Relaxed point defects in ZnBeSi2N4 (I-4)

Each is one defect in a periodic cell, named by the atoms that it adds and removes. Nearby atoms may have rearranged, and its site needn't be the most stable one. Unless it was free, the lattice is the bulk crystal's, which may come from another functional.

One interstitial Se atom (Be12N48SeSi24Zn12, charge +5, atomic moments summing to 0.8 μB), loosely relaxed in r2SCAN:
97
Lattice="-6.3597 -6.3597 -4.1283 6.3597 -6.3597 -4.1283 4.2398 -4.2398 8.2566" pbc="T T T"
N 1.124 -11.569 -7.131
Be -0.027 -10.589 -6.154
N 0.916 -13.626 -5.18
N 0.951 -9.399 -5.185
N -3.13 -9.265 -5.068
Zn 2.052 -10.588 -4.079
Si -0.036 -8.48 -4.092
Si -4.194 -8.376 -4.077
Zn 2.085 -6.55 -4.147
Zn -2.17 -6.376 -4.121
Zn 6.335 -6.371 -4.106
Zn -2.101 -10.6 -4.03
Si 4.179 -8.462 -4.03
N 3.288 -5.24 -3.11
N 3.257 -13.671 -2.96
N 0.887 -11.737 -2.966
N -0.953 -9.431 -2.968
N 3.247 -9.438 -2.976
N 0.867 -7.476 -2.956
N 5.126 -7.489 -2.972
N -1.014 -5.218 -2.973
N -3.341 -7.443 -2.938
Be 2.114 -12.629 -2.069
Si -0.179 -6.433 -2.062
Be -2.277 -4.339 -2.092
Si -0.033 -10.571 -2.023
Si 4.132 -10.527 -1.974
Be -2.172 -8.502 -2.015
Be 2.022 -8.46 -1.989
Si -4.329 -6.332 -2.026
Si 4.198 -6.343 -2.023
Be 6.281 -8.383 -1.945
Zn 2.151 -4.237 -1.762
N 3.106 -15.77 -1.102
N -1.198 -11.505 -1.088
N 3.069 -11.529 -1.067
N 1.114 -9.657 -1.056
N 5.341 -9.657 -1.082
N -1.238 -7.33 -1.056
N 2.991 -7.211 -1.078
N -3.186 -5.415 -1.071
N 5.319 -5.413 -1.073
N -1.1 -3.16 -0.997
N 0.855 -5.476 -0.877
Si 2.228 -14.831 0.01
Zn 4.239 -12.71 0.028
Zn 0.002 -12.534 -0.002
Si 2.098 -10.577 0.041
Si 6.322 -10.601 0.031
Zn -0.051 -8.498 0.035
Zn 8.428 -8.457 0.034
Zn 4.179 -8.446 0.025
Si -2.265 -6.415 -0.03
Si 6.307 -6.328 0.041
Se -0.131 -4.292 0.14
Si 2.089 -6.415 0.153
N -1.302 -5.347 1.047
N 3.044 -13.844 1.142
N -1.219 -9.628 1.141
N 3.048 -9.619 1.142
N 7.258 -9.624 1.129
N 5.379 -7.328 1.13
N 2.999 -5.365 1.15
N 1.192 -11.557 1.152
N 5.414 -11.574 1.151
N 1.134 -7.38 1.174
N 1.291 -2.978 1.231
Si 6.324 -8.474 2.007
Si 6.329 -12.755 2.085
Si 2.159 -12.668 2.097
Be 4.188 -10.665 2.057
Be -0.013 -10.572 2.093
Be 8.472 -10.607 2.091
Si -2.125 -8.473 2.079
Si 2.071 -8.525 2.107
Be 4.215 -6.358 2.111
Be 0.048 -6.464 2.19
Si 2.135 -4.248 2.166
N 7.534 -11.857 3.023
N 3.184 -7.553 3.037
N -0.997 -7.534 3.046
N 0.93 -5.168 3.038
N 3.282 -11.742 3.057
N 0.931 -9.432 3.062
N 3.224 -3.302 3.105
N 5.279 -9.324 3.181
N 7.377 -7.635 3.174
Si 4.07 -8.481 4.142
Si -0.045 -8.496 4.156
Zn 2.064 -6.365 4.169
Si 4.209 -4.238 4.18
Be 6.331 -8.483 4.266
N 5.125 -7.498 5.161
N 0.9 -7.531 5.263
N 3.286 -5.259 5.28
Si 4.281 -6.335 6.188
N 5.366 -5.452 7.186
